Relaxed crystal structures

Y2ReOs3 (P63/mmc), relaxed in r2SCAN:
{"group": "P6_3/mmc", "cell": {"a": 5.421, "c": 8.502}, "sites": [["Y", "4f", "1/3", "2/3", 0.0657], ["Re", "2a", 0, 0, 0], ["Os", "6h", 0.8273, 0.6546, 0.25]]}

La2ReOs3 (P63/mmc), relaxed in r2SCAN:
{"group": "P6_3/mmc", "cell": {"a": 5.665, "c": 8.321}, "sites": [["La", "4f", "1/3", "2/3", 0.0658], ["Re", "2a", 0, 0, 0], ["Os", "6h", 0.8314, 0.6628, 0.25]]}

Y2ReRu3 (P63/mmc), relaxed in r2SCAN:
{"group": "P6_3/mmc", "cell": {"a": 5.479, "c": 8.233}, "sites": [["Y", "4f", "1/3", "2/3", 0.0618], ["Re", "2a", 0, 0, 0], ["Ru", "6h", 0.8295, 0.659, 0.25]]}

ZrRe2 (P63/mmc), relaxed in r2SCAN:
{"group": "P6_3/mmc", "cell": {"a": 5.274, "c": 8.654}, "sites": [["Zr", "4f", "1/3", "2/3", 0.061], ["Re", "2a", 0, 0, 0], ["Re", "6h", 0.8286, 0.6572, 0.25]]}

Th2ReTc3 (P63/mmc), relaxed in r2SCAN:
{"group": "P6_3/mmc", "cell": {"a": 5.668, "c": 8.367}, "sites": [["Th", "4f", "1/3", "2/3", 0.0613], ["Re", "2a", 0, 0, 0], ["Tc", "6h", 0.8324, 0.6648, 0.25]]}

Y2Re3Ir (P63/mmc), relaxed in r2SCAN:
{"group": "P6_3/mmc", "cell": {"a": 5.233, "c": 9.282}, "sites": [["Y", "4f", "1/3", "2/3", 0.0626], ["Ir", "2a", 0, 0, 0], ["Re", "6h", 0.8303, 0.6606, 0.25]]}

Yb2ReOs3 (P63/mmc), relaxed in r2SCAN:
{"group": "P6_3/mmc", "cell": {"a": 5.369, "c": 8.441}, "sites": [["Yb", "4f", "1/3", "2/3", 0.0665], ["Re", "2a", 0, 0, 0], ["Os", "6h", 0.8272, 0.6544, 0.25]]}

Ca2ReOs3 (P63/mmc), relaxed in r2SCAN:
{"group": "P6_3/mmc", "cell": {"a": 5.428, "c": 8.399}, "sites": [["Ca", "4f", "1/3", "2/3", 0.0679], ["Re", "2a", 0, 0, 0], ["Os", "6h", 0.8269, 0.6538, 0.25]]}

Yb2ReOs3 (P63/mmc), relaxed in PBEsol:
{"group": "P6_3/mmc", "cell": {"a": 5.332, "c": 8.407}, "sites": [["Yb", "4f", "1/3", "2/3", 0.0664], ["Re", "2a", 0, 0, 0], ["Os", "6h", 0.8274, 0.6548, 0.25]]}

Th2Re3Tc (P63/mmc), relaxed in r2SCAN:
{"group": "P6_3/mmc", "cell": {"a": 5.278, "c": 9.753}, "sites": [["Th", "4f", "1/3", "2/3", 0.0615], ["Tc", "2a", 0, 0, 0], ["Re", "6h", 0.8312, 0.6624, 0.25]]}

Sc2ReOs3 (P63/mmc), relaxed in PBEsol:
{"group": "P6_3/mmc", "cell": {"a": 5.24, "c": 8.284}, "sites": [["Sc", "4f", "1/3", "2/3", 0.0659], ["Re", "2a", 0, 0, 0], ["Os", "6h", 0.8264, 0.6528, 0.25]]}

URe2 (P63/mmc), relaxed in r2SCAN:
{"group": "P6_3/mmc", "cell": {"a": 5.578, "c": 8.082}, "sites": [["U", "4f", "1/3", "2/3", 0.0829], ["Re", "2a", 0, 0, 0], ["Re", "6h", 0.8296, 0.6592, 0.25]]}
